Relaxed structures from a DFT study of amorphous HfN; melt-quenched

They can include metastable forms, forms that only their symmetry keeps from distorting, and reference structures, such as a clean host or a free molecule. Many lattices were held, and may come from another functional. Learned potentials proposed many of the starting structures, and made any amorphous part.

A cell of the glass (70 Hf and 70 N atoms), relaxed in PBEsol with its volume free:
140
Lattice="12.2988 0 0 0 12.2988 0 0 0 12.2988" pbc="T T T"
Hf 11.157 3.484 0.011
Hf 5.703 1.624 0.284
Hf 5.746 7.889 0.351
N 6.912 3.431 0.505
Hf 2.47 7.625 0.617
Hf 7.054 10.664 0.641
N 9.712 2.077 0.666
Hf 1.721 3.058 0.782
N 1.944 5.181 0.778
Hf 0.388 9.987 0.983
N 11.739 6.543 1.317
N 1.542 11.641 1.331
Hf 9.794 5.733 1.462
N 10.723 9.31 1.532
Hf 8.737 0.52 1.631
Hf 3.958 5.552 1.715
Hf 3.318 0.378 1.848
Hf 0.153 0.812 1.993
N 12.107 3.126 1.974
N 4.916 1.896 2.143
Hf 8.682 8.599 2.052
N 6.484 9.14 2.07
N 4.221 7.693 2.173
N 1.454 8.61 2.352
N 8.545 10.811 2.353
Hf 0.637 5.229 2.461
Hf 4.45 9.885 2.518
Hf 6.752 3.949 2.591
N 2.031 1.819 2.734
Hf 9.956 3.048 2.757
N 8.66 4.699 2.82
Hf 11.57 7.836 3.08
N 8.106 1.887 3.242
Hf 10.631 10.866 3.151
Hf 3.656 3.175 3.481
N 2.896 5.242 3.495
Hf 6.235 1.204 3.62
Hf 5.925 7.674 3.611
N 3.292 11.338 3.614
N 6.386 5.647 3.78
N 0.211 11.913 3.787
Hf 2.707 7.392 3.853
Hf 1.378 10.119 3.862
Hf 7.289 10.407 3.988
Hf 0.311 2.721 4.057
N 0.613 6.459 4.198
N 7.951 8.348 4.238
Hf 8.431 6.217 4.31
N 5.35 9.629 4.378
N 5.659 3 4.486
Hf 2.149 0.627 4.573
N 11.778 9.468 4.688
N 10.477 2.888 4.87
Hf 11.162 5.063 5.034
Hf 9.226 1.11 5.142
N 4.553 7.061 5.14
N 10.465 7.065 5.136
N 9.541 11.228 5.164
N 6.435 12.074 5.165
Hf 1.875 4.951 5.332
Hf 9.729 9.033 5.263
N 2.192 8.781 5.439
Hf 4.489 11.16 5.424
Hf 5.546 5.286 5.657
N 0.651 1.487 5.762
Hf 0.309 7.668 5.906
Hf 11.868 11.834 5.851
N 3.701 4.098 5.969
N 3.46 0.689 6.16
Hf 4.689 2.292 6.344
N 7.646 5.8 6.435
N 8.006 1.907 6.688
Hf 11.495 2.598 6.788
Hf 8.551 3.889 6.781
N 10.516 0.706 6.969
Hf 4.213 7.933 6.971
Hf 6.951 0.259 7.085
N 1.947 6.088 7.115
N 10.531 4.611 7.229
Hf 9.72 6.647 7.159
Hf 1.996 9.928 7.242
N 4.068 10.138 7.179
N 9.37 8.857 7.273
N 1.036 11.719 7.305
Hf 1.947 1.322 7.576
Hf 9.473 11.127 7.647
N 4.959 6.129 7.784
N 11.767 7.168 7.934
N 0.894 3.12 8.02
Hf 3.479 4.724 8.012
Hf 0.17 5.083 8.033
N 7.229 10.811 8.189
N 3.882 2.558 8.329
Hf 7.843 8.764 8.641
Hf 9.399 1.661 8.701
Hf 6.843 5.71 8.661
Hf 1.518 7.386 8.713
N 5.714 8.467 8.681
Hf 5.275 10.429 8.844
N 8.095 3.859 8.92
N 0.678 9.516 8.945
Hf 10.936 8.789 8.956
Hf 6.214 2.724 9.06
N 8.797 6.71 9.102
Hf 12.254 11.543 9.101
Hf 9.934 4.745 9.511
N 10.24 12.257 9.49
N 1.568 0.84 9.613
N 9.16 9.884 9.739
N 7.669 1.478 10.001
Hf 0.364 2.647 10.032
Hf 4.489 7.261 10.018
Hf 7.951 11.681 10.173
Hf 3.445 1.892 10.272
N 12.138 4.822 10.298
N 10.424 2.613 10.401
N 6.464 6.616 10.802
Hf 1.731 9.36 10.759
N 5.216 2.755 10.88
N 1.486 7.283 10.89
N 10.601 7.95 10.864
N 6.07 11.086 10.946
N 2.184 3.233 11.014
Hf 2.284 5.283 10.981
Hf 8.55 6.997 11.229
N 12.067 10.901 11.314
Hf 8.44 3.001 11.383
Hf 10.642 0.529 11.511
Hf 11.861 6.568 11.547
N 3.862 8.755 11.54
Hf 5.671 4.694 11.596
Hf 1.471 12.296 11.595
N 9.613 5.111 11.697
Hf 9.973 9.742 11.807
Hf 4.25 10.788 11.778
N 4.073 6.186 11.928
N 3.607 0.622 12.054
N 0.202 1.599 12.126
N 8.923 11.654 12.056
N 7.996 8.768 12.254

A cell of the glass (70 Hf and 70 N atoms), relaxed in PBEsol with its volume free:
140
Lattice="12.2189 0 0 0 12.2189 0 0 0 12.2189" pbc="T T T"
Hf 6.682 1.9 0.034
Hf 4.082 3.84 0.011
Hf 2.702 8.62 0.012
N 7.177 9.954 0.143
N 11.461 5.194 0.236
N 7.262 6.821 0.404
N 0.707 9.224 0.483
N 3.304 0.021 0.587
N 1.748 6.668 0.596
Hf 5.341 10.809 0.81
Hf 10.952 9.774 0.917
N 8.375 1.023 0.974
Hf 1.34 4.467 1.104
N 4.496 8.12 1.082
Hf 6.684 4.872 1.178
N 5.465 3.072 1.391
Hf 1.631 11.01 1.382
N 2.44 2.716 1.456
Hf 9.303 3.004 1.491
N 11.043 7.612 1.526
N 5.864 0.358 1.736
Hf 3.594 6.332 1.715
N 11.801 11.609 1.677
Hf 4.103 1.544 1.955
Hf 9.877 0.032 2.064
Hf 6.344 7.865 2.132
Hf 11.19 5.515 2.292
Hf 0.93 7.903 2.376
N 9.564 10.156 2.439
N 5.575 5.91 2.697
N 0.183 3.757 2.803
N 5.764 9.94 2.792
N 7.661 3.72 2.861
Hf 7.196 1.551 2.954
Hf 3.667 9.116 3.022
Hf 1.27 1.917 3.204
N 9.677 1.759 3.334
Hf 9.955 8.111 3.252
N 1.567 9.889 3.322
N 7.904 8.022 3.443
N 3.033 0.647 3.591
N 2.69 7.143 3.586
Hf 7.824 10.215 3.741
Hf 5.105 11.778 3.737
Hf 8.671 5.313 3.869
Hf 11.711 10.677 3.892
N 5.313 1.875 4.115
Hf 5.948 3.995 4.106
Hf 1.728 5.097 4.071
N 7.257 12.142 4.334
N 0.303 0.329 4.383
Hf 10.938 3.195 4.443
N 3.832 4.524 4.432
Hf 4.623 6.539 4.567
Hf 2.302 11.389 4.87
Hf 9.401 0.378 5.006
N 6.845 5.774 5.013
N 1.284 2.949 5.101
N 9.647 10.453 5.121
Hf 3.479 2.625 5.158
N 9.706 7.274 5.203
N 9.446 4.279 5.425
Hf 1.563 8.183 5.402
Hf 7.654 7.655 5.539
Hf 11.301 6.011 5.631
N 6.958 9.618 5.744
N 0.318 9.893 5.664
N 4.565 11.596 5.818
N 1.424 6.129 5.937
Hf 6.198 0.931 6.003
Hf 4.94 9.452 6.079
N 6.699 3.133 6.18
Hf 10.703 8.89 6.233
Hf 0.448 1.318 6.255
N 10.619 1.786 6.382
N 4.827 7.323 6.5
Hf 8.682 2.608 6.742
Hf 1.262 4.263 6.881
Hf 7.37 5.05 6.925
N 1.94 12.21 6.917
N 8.234 0.367 6.957
N 3.323 3.688 7.148
Hf 8.36 10.507 7.056
N 1.884 8.477 7.476
N 11.517 5.338 7.619
N 7.949 6.986 7.593
Hf 0.628 10.482 7.607
Hf 5.203 3.115 7.685
Hf 3.709 5.853 7.708
N 10.512 10.566 7.7
Hf 3.842 11.793 7.806
N 5.458 0.96 8.072
N 0.817 2.596 8.129
N 8.865 4.145 8.091
N 10.825 7.858 8.086
Hf 10.346 0.349 8.247
Hf 10.99 3.432 8.223
N 5.74 5.142 8.237
N 4.867 9.76 8.152
Hf 0.58 7.085 8.338
Hf 6.026 7.382 8.373
N 1.892 5.363 8.739
Hf 9.726 6.132 8.711
Hf 7.49 0.551 8.998
Hf 0.972 0.713 9.197
Hf 3.057 8.869 9.162
N 7.994 10.519 9.159
N 2.048 10.8 9.168
Hf 2.501 3.271 9.295
Hf 10.181 9.345 9.384
N 4.151 6.988 9.456
N 2.896 1.204 9.835
N 6.933 2.428 9.945
Hf 5.98 10.252 9.932
Hf 4.927 1.375 10.095
N 10.359 4.482 10.053
N 6.641 8.237 10.129
N 9.342 0.614 10.175
Hf 6.303 4.355 10.222
Hf 9.03 2.738 10.347
N 1.408 7.94 10.302
Hf 2.496 6.038 10.671
N 9.788 7.344 10.668
Hf 0.517 10.056 10.661
Hf 3.128 11.383 10.885
N 6.381 0.031 11.017
Hf 11.925 3.627 11.122
N 4.291 9.586 11.067
N 10.482 10.457 11.243
N 1.991 3.897 11.253
Hf 11.151 0.462 11.415
Hf 5.193 7.341 11.361
N 1 12.055 11.37
Hf 8.05 8.301 11.511
Hf 8.357 11.57 11.633
Hf 9.46 5.499 11.701
Hf 2.058 1.64 11.902
Hf 12.122 7.203 11.885
N 8.02 3.837 11.99
N 10.603 2.375 12.079

A cell of the glass (70 Hf and 70 N atoms), relaxed in PBEsol with its volume free:
140
Lattice="12.302 0 0 0 12.302 0 0 0 12.302" pbc="T T T"
N 11.284 0.677 0.06
Hf 8.123 2.562 0.073
Hf 1.876 5.104 0.121
N 0.976 3.063 0.157
Hf 0.704 8.214 0.243
Hf 7.534 11.661 0.266
N 3.282 9.324 0.358
N 0.943 10.666 0.437
Hf 11.131 10.835 0.38
Hf 1.09 0.511 0.545
N 3.157 1.464 0.632
Hf 7.14 8.659 0.62
N 9.019 10 0.746
Hf 7.724 5.673 0.944
N 5.5 11.983 1.062
N 10.199 3.319 1.188
N 3.658 4.291 1.278
N 8.507 0.811 1.361
Hf 4.319 7.81 1.444
Hf 9.897 7.94 1.463
Hf 11.607 5.286 1.725
N 6.243 6.921 1.741
Hf 2.155 2.871 1.925
N 7.442 3.597 1.865
Hf 10.566 1.203 2.033
Hf 2.311 10.188 1.968
Hf 5.442 3.505 2.104
N 0.321 1.625 2.244
Hf 4.011 0.502 2.385
N 1.318 4.977 2.37
N 9.234 6.035 2.355
N 10.798 11.42 2.402
N 11.649 7.225 2.488
Hf 8.968 10.474 2.827
Hf 5.916 10.555 2.798
Hf 9.164 3.969 2.967
Hf 7.458 1.283 3.056
N 5.429 1.822 3.242
Hf 3.283 5.505 3.207
N 3.053 7.706 3.244
Hf 7.243 7.808 3.456
N 3.902 11.004 3.568
N 11.11 4.467 3.669
N 5.119 4.711 3.715
Hf 0.843 7.925 3.7
N 9.272 8.478 3.735
N 2.789 1.556 3.828
N 9.299 1.983 3.943
N 7.495 11.662 3.905
Hf 12.001 10.915 3.967
Hf 0.822 1.43 4.134
Hf 10.263 6.445 4.29
Hf 0.689 4.624 4.399
N 6.083 9.209 4.65
Hf 4.086 2.985 4.748
Hf 3.851 9.093 4.659
Hf 6.75 4.598 4.919
N 8.913 4.743 4.978
N 2.707 4.618 5.204
N 0.318 6.465 5.153
N 12.125 9.12 5.151
Hf 9.376 0.313 5.331
N 0.943 12.009 5.351
Hf 3.031 12.08 5.427
Hf 10.388 3.193 5.488
N 0.193 2.83 5.617
Hf 10.019 9.32 5.587
Hf 6.818 10.986 5.874
N 6.823 6.263 6.01
N 2.784 10.105 6.11
N 5.706 3.302 6.168
N 8.726 10.77 6.335
N 9.914 7.192 6.371
N 4.123 7.735 6.387
Hf 6.091 8.161 6.589
Hf 12.024 0.833 6.735
Hf 2.641 6.26 6.732
Hf 0.739 10.333 6.803
Hf 1.797 3.31 6.886
Hf 12.012 7.464 6.873
Hf 8.846 5.406 7.026
Hf 7.276 2.349 7.193
N 3.658 0.103 7.495
Hf 4.394 2.073 7.566
N 5.666 10.113 7.574
N 10.231 3.951 7.723
Hf 5.788 5.45 7.743
N 11.121 9.402 7.652
N 1.2 5.135 7.84
Hf 3.317 9.181 7.909
Hf 9.912 1.816 8.099
N 7.405 4.25 8.223
Hf 9.838 11.025 8.183
Hf 9.468 7.963 8.394
N 6.613 7.432 8.489
Hf 1.923 0.436 8.597
N 6.093 1.432 8.68
N 12.148 1.916 8.657
N 2.682 2.542 8.679
N 3.083 6.956 8.825
N 1.561 10.424 8.752
Hf 12.034 3.986 8.919
Hf 5.081 11.765 8.88
N 11.597 7.209 9.043
N 8.45 9.747 9.061
Hf 3.423 4.572 9.266
N 9.01 6.183 9.291
Hf 6.467 9.298 9.467
Hf 12.119 9.272 9.602
Hf 9.009 4.065 9.735
Hf 1.187 6.503 9.672
N 4.149 9.828 9.839
Hf 7.833 0.77 9.934
Hf 6.184 3.372 9.902
N 5.311 5.471 9.893
Hf 11.458 0.484 10.242
N 1.653 4.521 10.389
Hf 7.176 6.57 10.374
N 10.834 10.819 10.372
N 9.608 2.006 10.548
N 10.902 4.542 10.561
Hf 3.773 7.791 10.631
N 1.357 0.398 10.697
N 1.571 8.452 10.661
N 6.291 11.689 10.679
N 4.329 3.128 10.843
Hf 2.243 10.601 10.818
Hf 2.319 2.417 10.886
Hf 10.583 6.631 10.92
Hf 9.279 9.468 10.977
N 5.794 8.251 11.278
N 7.433 4.521 11.355
Hf 5.006 1.15 11.8
Hf 11.238 2.918 11.838
N 11.121 8.649 11.948
Hf 4.991 10.335 11.921
Hf 4.901 4.983 11.954
N 8.655 7.296 11.969
N 0.197 6.262 12.066
N 3.5 6.553 12.283
